Relaxed structures from a DFT study of an adlayer of ScCp on Al/Sc-terminated Al3Sc(111)

They can include metastable forms and reference structures, such as a clean host or a free molecule. Learned potentials proposed many of the starting structures, and made any amorphous part.

A slab (Al48C25H25Sc21), relaxed in rev-vdW-DF2 with the first 32 atoms held:
119
Lattice="11.5808 0 0 -5.7904 10.0292 0 0 0 27.5" pbc="T T F"
Sc 0 0 6
Al 2.895 0 6
Sc 5.79 0 6
Al 8.686 0 6
Al -1.448 2.507 6
Al 1.448 2.507 6
Al 4.343 2.507 6
Al 7.238 2.507 6
Sc -2.895 5.015 6
Al 0 5.015 6
Sc 2.895 5.015 6
Al 5.79 5.015 6
Al -4.343 7.522 6
Al -1.448 7.522 6
Al 1.448 7.522 6
Al 4.343 7.522 6
Al 1.448 0.836 8.364
Al 4.343 0.836 8.364
Al 7.238 0.836 8.364
Al 10.133 0.836 8.364
Sc 0 3.343 8.364
Al 2.895 3.343 8.364
Sc 5.79 3.343 8.364
Al 8.686 3.343 8.364
Al -1.448 5.85 8.364
Al 1.448 5.85 8.364
Al 4.343 5.85 8.364
Al 7.238 5.85 8.364
Sc -2.895 8.358 8.364
Al 0 8.358 8.364
Sc 2.895 8.358 8.364
Al 5.79 8.358 8.364
Sc 2.893 1.693 10.748
Sc 8.705 1.683 10.725
Sc 0 6.685 10.678
Sc 5.78 6.687 10.696
Al -1.469 9.2 10.747
Al 0.005 1.709 10.814
Al 5.788 1.699 10.77
Al -1.43 4.171 10.781
Al 1.44 4.177 10.763
Al 4.348 4.183 10.753
Al 7.229 4.175 10.765
Al -2.911 6.699 10.753
Al 2.895 6.71 10.75
Al -4.34 9.191 10.766
Al 1.443 9.205 10.767
Al 4.334 9.197 10.759
Al -1.534 7.53 13.017
Al 8.659 0.022 13.088
Al 7.315 2.488 13.124
Al -0.04 5.003 13.091
Sc 2.88 5.021 13.127
Al 5.779 5.037 13.098
Al 4.377 7.482 13.124
Al 1.462 7.554 13.079
Al -2.962 9.935 13.098
Sc 5.737 0.015 13.218
Al 4.4 2.576 13.152
Sc 8.66 5.011 13.164
Al 7.224 7.528 13.157
Sc 5.744 10.026 13.183
Al -1.406 2.543 13.316
Al 1.505 2.472 13.3
H 1.322 5.15 15.213
H 0.526 9.495 15.207
Sc 3.004 8.343 15.448
H 11.338 0.323 15.463
Sc 6.028 3.361 15.496
Sc -0.124 7.456 15.468
Sc 3.509 1.259 15.569
C -0.461 9.978 15.633
H 8.382 5.537 15.757
H 5.873 6.445 15.842
H -2.244 8.524 15.753
H 8.903 1.377 15.895
Sc 0.538 3.255 15.95
C 4.76 9.904 16.084
H -1.248 4.814 16.192
C 0.932 5.508 16.203
C -1.515 9.157 16.291
C 9.306 0.496 16.396
C 7.578 5.1 16.358
C 6.263 5.628 16.445
C 5.611 1.058 16.584
H 6.635 1.473 16.617
C -0.455 5.443 16.62
H 1.708 0.484 16.899
C 1.567 6.597 16.899
H 2.665 6.662 17.019
H 5.821 8.169 17.014
C 4.949 8.817 16.974
H 3.436 2.754 17.148
C 1.506 1.477 17.324
C 7.679 4.016 17.273
C 2.378 2.608 17.44
H 8.56 3.4 17.45
C 5.548 4.869 17.407
C 2.921 9.791 17.456
C -1.718 9.685 17.612
H 4.512 5.025 17.706
C -0.597 6.365 17.698
C 4.888 0.755 17.807
C 3.814 8.742 17.816
C 6.427 3.881 17.925
C 0.612 7.052 17.877
H 1.956 9.995 17.918
C 0.296 1.802 17.988
H -0.56 1.146 18.103
C 1.693 3.607 18.171
H -1.526 6.554 18.234
H -2.462 9.323 18.322
H 2.088 4.582 18.436
C 0.409 3.113 18.5
H 0.765 7.877 18.572
H 3.658 8.014 18.61
H 4.892 1.365 18.71
H 6.189 3.151 18.695
H -0.355 3.648 19.058

A slab (Al48C25H25Sc21), relaxed in rev-vdW-DF2 with the first 32 atoms held:
119
Lattice="11.5808 0 0 -5.7904 10.0292 0 0 0 27.5" pbc="T T F"
Sc 0 0 6
Al 2.895 0 6
Sc 5.79 0 6
Al 8.686 0 6
Al -1.448 2.507 6
Al 1.448 2.507 6
Al 4.343 2.507 6
Al 7.238 2.507 6
Sc -2.895 5.015 6
Al 0 5.015 6
Sc 2.895 5.015 6
Al 5.79 5.015 6
Al -4.343 7.522 6
Al -1.448 7.522 6
Al 1.448 7.522 6
Al 4.343 7.522 6
Al 1.448 0.836 8.364
Al 4.343 0.836 8.364
Al 7.238 0.836 8.364
Al 10.133 0.836 8.364
Sc 0 3.343 8.364
Al 2.895 3.343 8.364
Sc 5.79 3.343 8.364
Al 8.686 3.343 8.364
Al -1.448 5.85 8.364
Al 1.448 5.85 8.364
Al 4.343 5.85 8.364
Al 7.238 5.85 8.364
Sc -2.895 8.358 8.364
Al 0 8.358 8.364
Sc 2.895 8.358 8.364
Al 5.79 8.358 8.364
Sc 2.898 1.688 10.722
Sc 8.704 1.675 10.716
Sc 0.002 6.692 10.694
Sc 5.778 6.682 10.709
Al -1.465 9.202 10.746
Al 0.003 1.689 10.765
Al 5.784 1.695 10.769
Al -1.436 4.178 10.776
Al 1.447 4.186 10.762
Al 4.348 4.183 10.777
Al 7.23 4.178 10.772
Al -2.914 6.686 10.752
Al 2.895 6.7 10.774
Al -4.334 9.181 10.757
Al 1.445 9.198 10.776
Al 4.33 9.182 10.756
Al -1.574 7.554 12.993
Al 8.65 0.024 13.098
Al 1.493 2.475 13.143
Al 7.293 2.48 13.096
Al 5.781 5.026 13.131
Al -0.031 5.09 13.097
Al 1.484 7.567 13.126
Al -2.967 9.958 13.088
Sc 5.746 10.021 13.138
Al -1.435 2.516 13.182
Al 4.388 2.554 13.187
Sc 2.85 5.017 13.198
Sc 8.687 5.002 13.209
Al 4.377 7.481 13.159
Al 7.225 7.519 13.169
Sc -0.059 10.026 13.204
H 0.275 9.259 15.134
H 11.372 0.354 15.369
Sc 0.184 3.559 15.378
Sc -0.167 6.99 15.409
Sc 6.052 3.302 15.475
Sc 3.024 8.42 15.481
Sc 3.418 1.261 15.595
H -2.363 8.311 15.654
C -0.592 9.742 15.708
H 6.218 6.421 15.848
H 8.989 1.457 15.946
H -2.975 5.171 15.954
H 1.167 1.423 16.064
C 4.839 9.97 16.059
C -1.755 9.036 16.213
C 9.413 0.578 16.432
H 3.274 3.247 16.523
H 1.831 4.695 16.477
C 7.694 4.869 16.484
C 6.45 5.553 16.461
C 5.51 0.745 16.68
H 6.486 1.241 16.738
C 1.104 5.449 16.78
C 1.339 2.068 16.95
H 5.923 8.211 16.907
C 5.057 8.867 16.92
C 1.507 6.782 17.105
C 2.544 2.81 17.244
C -0.25 5.27 17.211
H 2.567 7.057 17.219
H -0.813 4.334 17.338
C 5.561 4.878 17.337
C 7.577 3.776 17.388
H 4.527 5.157 17.536
C -2.112 9.617 17.463
C 3.07 9.865 17.51
H 8.361 3.064 17.647
C 4.581 0.621 17.761
C -0.66 6.493 17.82
C 0.419 7.394 17.801
C 3.965 8.8 17.815
C 6.259 3.787 17.918
H 7.932 0.055 18.034
H -2.991 9.36 18.055
C 0.641 1.904 18.186
H -1.651 6.685 18.227
H 0.392 8.414 18.18
H -0.265 1.317 18.321
H 4.519 1.264 18.633
C 2.512 3.15 18.604
H 5.86 3.089 18.65
H 3.851 8.08 18.624
H 3.246 3.769 19.119
C 1.346 2.597 19.177
H 1.046 2.693 20.219

A slab (Al48C30H30Sc22), relaxed in rev-vdW-DF2 with the first 32 atoms held:
130
Lattice="11.5808 0 0 -5.7904 10.0292 0 0 0 27.5" pbc="T T F"
Sc 0 0 6
Al 2.895 0 6
Sc 5.79 0 6
Al 8.686 0 6
Al -1.448 2.507 6
Al 1.448 2.507 6
Al 4.343 2.507 6
Al 7.238 2.507 6
Sc -2.895 5.015 6
Al 0 5.015 6
Sc 2.895 5.015 6
Al 5.79 5.015 6
Al -4.343 7.522 6
Al -1.448 7.522 6
Al 1.448 7.522 6
Al 4.343 7.522 6
Al 1.448 0.836 8.364
Al 4.343 0.836 8.364
Al 7.238 0.836 8.364
Al 10.133 0.836 8.364
Sc 0 3.343 8.364
Al 2.895 3.343 8.364
Sc 5.79 3.343 8.364
Al 8.686 3.343 8.364
Al -1.448 5.85 8.364
Al 1.448 5.85 8.364
Al 4.343 5.85 8.364
Al 7.238 5.85 8.364
Sc -2.895 8.358 8.364
Al 0 8.358 8.364
Sc 2.895 8.358 8.364
Al 5.79 8.358 8.364
Al -0.016 1.675 10.747
Sc 2.906 1.698 10.685
Al 4.355 4.185 10.73
Al 7.258 4.192 10.747
Al 2.879 6.69 10.747
Sc 5.802 6.713 10.685
Al -4.331 9.199 10.729
Al -1.428 9.207 10.747
Al 5.797 1.693 10.777
Sc 8.679 1.66 10.789
Al -1.444 4.164 10.791
Al 1.434 4.179 10.752
Al -2.889 6.708 10.777
Sc -0.006 6.674 10.789
Al 1.452 9.178 10.791
Al 4.329 9.194 10.752
Al 2.92 0.045 12.961
Al 1.469 2.507 13.009
Al 5.815 5.06 12.961
Al 4.364 7.522 13.009
Sc 0.006 0.014 13.145
Al 7.125 2.607 13.101
Sc 2.901 5.028 13.145
Al -1.56 7.621 13.101
Sc 5.815 0.013 13.209
Al 4.331 2.546 13.172
Al 0.017 4.838 13.152
Sc -2.871 5.028 13.209
Al -4.354 7.561 13.172
Al 2.913 9.853 13.152
Al 10.118 2.469 13.252
Al 1.432 7.483 13.252
H 3.003 1.515 15.141
H 5.898 6.531 15.141
Sc 8.316 1.523 15.321
Sc -0.369 6.538 15.321
H 3.718 4.799 15.354
H -4.968 9.812 15.354
Sc 5.807 3.759 15.493
Sc -2.878 8.774 15.493
Sc 0.222 2.882 15.582
Sc 3.116 7.898 15.582
C 2.227 1.513 15.908
C 5.122 6.529 15.908
C 1.111 0.625 16.021
C 4.007 5.64 16.022
H -1.557 4.104 16.204
H 1.337 9.119 16.205
H 9.698 0.151 16.378
H 1.013 5.166 16.378
H 8.662 2.937 16.862
H -0.023 7.951 16.864
C 2.176 2.4 17.009
C 7.591 3.16 17
C 5.071 7.416 17.009
C -1.095 8.174 17.001
C -0.951 4.28 17.12
C 1.943 9.295 17.121
C 8.915 0.102 17.169
C 0.407 0.971 17.205
H 6.632 1.132 17.236
H 2.864 3.223 17.181
C 0.23 5.117 17.169
C 3.303 5.986 17.206
H -2.053 6.146 17.234
H 5.758 8.24 17.182
H 4.776 0.36 17.33
C 6.562 2.215 17.295
H 7.673 5.375 17.326
C -2.123 7.229 17.294
C 7.129 4.442 17.418
C -1.558 9.456 17.421
H 11.161 0.419 17.62
H 2.476 5.433 17.621
C 1.058 2.064 17.81
C 3.953 7.08 17.81
C 5.478 2.921 17.867
C -3.209 7.933 17.866
C 5.843 4.282 17.973
C -2.844 9.294 17.973
H 4.559 2.469 18.232
H -4.128 7.48 18.229
H 2.334 0.057 18.391
C -1.434 4.166 18.446
H 5.232 5.075 18.39
C 1.46 9.181 18.447
C 9.138 0.425 18.535
C 0.453 5.439 18.535
H 0.736 2.586 18.709
H 3.631 7.601 18.71
H 9.249 3.643 18.762
H 0.563 8.658 18.763
H 9.938 1.046 18.931
H 1.253 6.06 18.931
C -0.575 4.875 19.298
C 2.32 9.889 19.299
H -0.695 4.978 20.375
H 2.201 9.993 20.376

A slab (Al48C30H30Sc22), relaxed in rev-vdW-DF2 with the first 32 atoms held:
130
Lattice="11.5808 0 0 -5.7904 10.0292 0 0 0 27.5" pbc="T T F"
Sc 0 0 6
Al 2.895 0 6
Sc 5.79 0 6
Al 8.686 0 6
Al -1.448 2.507 6
Al 1.448 2.507 6
Al 4.343 2.507 6
Al 7.238 2.507 6
Sc -2.895 5.015 6
Al 0 5.015 6
Sc 2.895 5.015 6
Al 5.79 5.015 6
Al -4.343 7.522 6
Al -1.448 7.522 6
Al 1.448 7.522 6
Al 4.343 7.522 6
Al 1.448 0.836 8.364
Al 4.343 0.836 8.364
Al 7.238 0.836 8.364
Al 10.133 0.836 8.364
Sc 0 3.343 8.364
Al 2.895 3.343 8.364
Sc 5.79 3.343 8.364
Al 8.686 3.343 8.364
Al -1.448 5.85 8.364
Al 1.448 5.85 8.364
Al 4.343 5.85 8.364
Al 7.238 5.85 8.364
Sc -2.895 8.358 8.364
Al 0 8.358 8.364
Sc 2.895 8.358 8.364
Al 5.79 8.358 8.364
Al -0.001 1.688 10.743
Sc 2.905 1.681 10.675
Al 5.789 1.688 10.743
Sc 8.696 1.681 10.675
Al -4.356 9.198 10.736
Al 1.434 9.198 10.736
Al -1.436 4.184 10.783
Al 1.447 4.196 10.769
Al 4.354 4.184 10.783
Al 7.237 4.196 10.769
Al -2.904 6.705 10.792
Sc -0.011 6.694 10.775
Al 2.886 6.705 10.792
Sc 5.78 6.695 10.776
Al -1.453 9.19 10.751
Al 4.337 9.19 10.751
Al 2.91 0.009 12.959
Al 8.7 0.008 12.96
Al 1.502 2.513 13
Al 7.293 2.513 13
Al 4.302 2.478 13.142
Al 10.092 2.478 13.142
Al -4.33 7.562 13.145
Al 1.46 7.562 13.145
Sc 0.008 0.018 13.207
Sc 5.798 0.018 13.207
Al -0.008 4.904 13.177
Al 5.782 4.905 13.177
Sc -2.897 5.05 13.211
Sc 2.893 5.05 13.211
Al -1.533 7.603 13.167
Al 4.257 7.603 13.169
H -5.403 9.492 15.233
H 0.382 9.496 15.236
H 2.719 1.055 15.316
H 8.508 1.051 15.314
Sc -0.066 6.688 15.373
Sc 5.725 6.689 15.375
Sc 0.17 2.767 15.477
Sc 5.963 2.77 15.477
Sc -3.067 8.613 15.486
Sc 2.722 8.612 15.488
C 0.573 0.432 15.783
C 6.361 0.435 15.785
C 1.861 1.042 16.008
C 7.651 1.041 16.008
H -1.875 4.041 16.029
H 3.915 4.042 16.03
H 0.81 4.748 16.186
H 6.599 4.751 16.185
H 2.328 5.687 16.615
H 8.113 5.689 16.614
C -0.26 0.843 16.87
C 5.531 0.85 16.873
C -1.278 4.2 16.943
C 4.512 4.202 16.944
H 4.48 0.601 16.991
H 10.271 0.591 16.985
C 0.06 4.744 17.011
C 5.85 4.748 17.011
C -3.32 6.697 16.975
C 2.473 6.695 16.977
C 1.771 1.843 17.169
C 7.565 1.843 17.168
C -2.03 7.227 17.245
C 3.759 7.231 17.252
H -1.162 6.571 17.365
H 4.63 6.58 17.375
C -4.284 7.665 17.374
C 1.503 7.66 17.371
H 0.433 7.52 17.525
H 6.227 7.533 17.527
H 2.581 2.443 17.565
H 8.378 2.441 17.561
C 0.471 1.709 17.71
C 6.266 1.714 17.711
C -2.204 8.48 17.898
C 3.576 8.483 17.904
C -3.577 8.76 17.956
C 2.202 8.757 17.956
C -1.764 4.167 18.262
C 4.028 4.169 18.264
H -1.407 9.085 18.319
H 4.369 9.093 18.328
C 0.378 4.932 18.39
C 6.169 4.936 18.39
H -4.039 9.643 18.387
H 1.735 9.639 18.384
H 0.083 2.244 18.574
H 5.881 2.252 18.575
H 3.014 3.929 18.571
H 8.802 3.929 18.568
H 1.324 5.294 18.78
H 7.115 5.299 18.779
C -0.754 4.614 19.139
C 5.038 4.617 19.14
H -0.847 4.707 20.22
H 4.946 4.711 20.221

A slab (Al48C30H30Sc22, net moment 0.8 μB), relaxed in rev-vdW-DF2 with the first 32 atoms held:
130
Lattice="11.5808 0 0 -5.7904 10.0292 0 0 0 27.5" pbc="T T F"
Sc 0 0 6
Al 2.895 0 6
Sc 5.79 0 6
Al 8.686 0 6
Al -1.448 2.507 6
Al 1.448 2.507 6
Al 4.343 2.507 6
Al 7.238 2.507 6
Sc -2.895 5.015 6
Al 0 5.015 6
Sc 2.895 5.015 6
Al 5.79 5.015 6
Al -4.343 7.522 6
Al -1.448 7.522 6
Al 1.448 7.522 6
Al 4.343 7.522 6
Al 1.448 0.836 8.364
Al 4.343 0.836 8.364
Al 7.238 0.836 8.364
Al 10.133 0.836 8.364
Sc 0 3.343 8.364
Al 2.895 3.343 8.364
Sc 5.79 3.343 8.364
Al 8.686 3.343 8.364
Al -1.448 5.85 8.364
Al 1.448 5.85 8.364
Al 4.343 5.85 8.364
Al 7.238 5.85 8.364
Sc -2.895 8.358 8.364
Al 0 8.358 8.364
Sc 2.895 8.358 8.364
Al 5.79 8.358 8.364
Sc 2.896 1.677 10.69
Al 5.8 1.692 10.748
Sc 8.688 1.676 10.731
Sc -0.015 6.693 10.709
Sc 5.783 6.676 10.734
Al -1.475 9.193 10.725
Al -0.015 1.702 10.787
Al -1.445 4.173 10.772
Al 1.435 4.185 10.756
Al 4.361 4.179 10.757
Al 7.243 4.17 10.799
Al -2.912 6.7 10.769
Al 2.882 6.708 10.761
Al -4.353 9.178 10.753
Al 1.472 9.193 10.779
Al 4.321 9.204 10.763
Al 2.833 0.006 13.02
Al 4.366 2.524 13.049
Sc 5.717 0.002 13.105
Al 1.493 2.496 13.101
Al 0.02 4.961 13.094
Al -1.511 7.571 13.064
Al 4.245 7.623 13.057
Sc 5.779 10.024 13.148
Al 7.286 2.474 13.161
Sc -2.843 5.047 13.24
Al 5.822 4.95 13.197
Sc 2.882 5.073 13.168
Al 7.144 7.5 13.217
Al 1.4 7.607 13.178
Al 8.648 0.027 13.296
Al -1.401 2.488 13.252
H 3.196 6.216 14.897
H 5.697 0.277 15.235
H 8.557 4.526 15.236
H 3.298 1.598 15.383
H 3.867 3.47 15.389
Sc -0.418 6.461 15.505
Sc 5.199 6.588 15.53
Sc -2.824 8.552 15.454
Sc 5.867 3.13 15.623
Sc 1.15 3.812 15.625
C 2.873 5.374 15.607
C -2.192 5.124 15.69
H 5.273 9.774 15.668
C 4.823 0.021 15.852
H 8.727 2.59 15.892
C 3.669 0.829 16.058
C 3.742 4.303 16.167
H -0.932 3.335 16.292
H 2.959 8.502 16.295
C -1.129 4.428 16.428
H -3.579 6.694 16.412
C 5.156 8.973 16.421
H 7.269 0.438 16.481
C -2.535 6.314 16.48
C 1.869 5.738 16.622
C 8.007 2.541 16.725
H 1.514 6.779 16.75
C 3.922 8.339 16.788
C -0.918 9.085 16.895
C 7.172 1.404 16.976
C 6.211 8.302 17.101
H -0.065 8.431 17.124
C 3.012 0.367 17.217
H -4.351 8.669 17.218
Sc 9.817 0.964 17.365
C 3.086 3.934 17.424
C 7.464 3.643 17.464
H 7.882 4.638 17.537
H 2.079 0.773 17.607
C 2.09 4.856 17.737
C -1 5.092 17.697
C -1.81 6.208 17.729
C 4.242 7.314 17.731
C -2.042 9.312 17.747
C 6.154 1.804 17.884
C 5.638 7.284 17.911
H 3.394 3.108 18.066
C 6.338 3.172 18.172
H 3.536 6.643 18.207
H 5.365 1.168 18.277
H -0.337 4.797 18.503
H 6.184 6.621 18.582
H -1.849 6.901 18.564
H 1.577 4.898 18.696
H -2.288 8.779 18.661
H 0.477 2.58 18.843
H 5.71 3.773 18.828
C -0.367 1.939 19.093
H -5.224 9.93 19.199
C 11.268 0.531 19.298
H 9.491 3.37 19.284
C 9.877 2.357 19.357
C 9.975 0.086 19.672
C 9.118 1.212 19.708
H 8.054 1.205 19.933
H 3.902 9.085 19.873

A slab (Al48C30H30Sc22), relaxed in rev-vdW-DF2 with the first 32 atoms held:
130
Lattice="11.5808 0 0 -5.7904 10.0292 0 0 0 27.5" pbc="T T F"
Sc 0 0 6
Al 2.895 0 6
Sc 5.79 0 6
Al 8.686 0 6
Al -1.448 2.507 6
Al 1.448 2.507 6
Al 4.343 2.507 6
Al 7.238 2.507 6
Sc -2.895 5.015 6
Al 0 5.015 6
Sc 2.895 5.015 6
Al 5.79 5.015 6
Al -4.343 7.522 6
Al -1.448 7.522 6
Al 1.448 7.522 6
Al 4.343 7.522 6
Al 1.448 0.836 8.364
Al 4.343 0.836 8.364
Al 7.238 0.836 8.364
Al 10.133 0.836 8.364
Sc 0 3.343 8.364
Al 2.895 3.343 8.364
Sc 5.79 3.343 8.364
Al 8.686 3.343 8.364
Al -1.448 5.85 8.364
Al 1.448 5.85 8.364
Al 4.343 5.85 8.364
Al 7.238 5.85 8.364
Sc -2.895 8.358 8.364
Al 0 8.358 8.364
Sc 2.895 8.358 8.364
Al 5.79 8.358 8.364
Al 4.344 4.167 10.723
Al -2.885 6.699 10.74
Sc 0.01 6.7 10.706
Al 2.891 6.706 10.729
Sc 5.811 6.683 10.657
Al -0.005 1.694 10.809
Sc 2.879 1.669 10.759
Al 5.786 1.688 10.777
Sc 8.679 1.675 10.775
Al -1.444 4.18 10.754
Al 1.426 4.165 10.765
Al 7.246 4.167 10.752
Al -4.33 9.202 10.786
Al -1.454 9.212 10.765
Al 1.468 9.189 10.783
Al 4.346 9.211 10.751
Al 4.418 7.503 12.937
Al 0.027 5.027 13.04
Al 5.833 5.005 12.967
Al -1.427 7.565 13.047
Al 4.297 2.501 13.107
Sc 2.935 5.054 13.13
Al 7.2 7.498 13.101
Sc 5.792 0.041 13.168
Sc 11.566 0.004 13.225
Al -1.429 2.526 13.176
Al 1.424 2.548 13.225
Al 7.203 2.55 13.206
Sc -2.876 5.049 13.206
Al 1.416 7.509 13.221
Al 2.901 9.903 13.162
Al 2.876 0.027 13.385
H 3.461 4.358 14.998
Sc 5.596 3.416 15.438
H -2.535 4.612 15.361
Sc -2.89 7.878 15.43
Sc 8.703 1.553 15.469
H 5.778 5.885 15.482
H -0.272 6.31 15.52
Sc 3.369 7.647 15.473
Sc -0.422 3.692 15.59
C 3.576 5.318 15.606
H 0.311 1.107 16.042
H 3.412 1.646 15.982
C -2.364 5.547 15.96
H 1.772 9.406 15.972
C 4.86 5.797 16.09
H 4.54 9.579 16.129
H 5.67 0.292 16.161
C -1.15 6.287 16.179
H 1.848 3.22 16.388
H 1.556 5.487 16.545
C 2.622 5.672 16.612
C 5.482 1.243 16.657
C 4.203 1.879 16.717
C 0.146 1.797 16.894
C 2.386 9.451 16.892
C -3.277 5.923 16.988
C 3.83 9.447 16.968
H 7.31 5.503 17.131
C 1.126 2.89 17.169
C -1.211 2.298 17.267
C 4.648 6.446 17.331
C -1.363 7.151 17.283
C 6.399 2.04 17.395
C 4.344 3.062 17.518
H 9.604 1.614 17.66
H 7.406 1.759 17.699
C 3.275 6.368 17.651
H -0.637 7.864 17.669
Sc 2.133 0.959 17.816
H 3.566 3.779 17.757
C -2.678 6.923 17.78
C 5.687 3.151 17.928
C 0.374 3.876 17.938
H 5.405 6.977 17.903
C -0.954 3.506 18.027
C 1.906 9.36 18.224
C 4.183 9.39 18.329
H 0.79 4.784 18.372
H -1.725 4.077 18.546
H 2.799 6.842 18.506
H 0.857 9.343 18.516
H 6.104 3.924 18.572
H -3.137 7.412 18.633
H 5.201 9.411 18.701
C 3.006 9.353 19.097
H -1.938 9.013 19.63
H -4.622 8.722 19.806
C -2.664 9.811 19.77
C 3.43 1.156 19.911
H 4.425 1.593 19.873
C -4.074 9.662 19.856
C 1.147 0.92 20.05
H 0.088 1.149 20.143
C 2.209 1.864 20.075
H 2.101 2.939 20.202
H 2.955 9.309 20.184
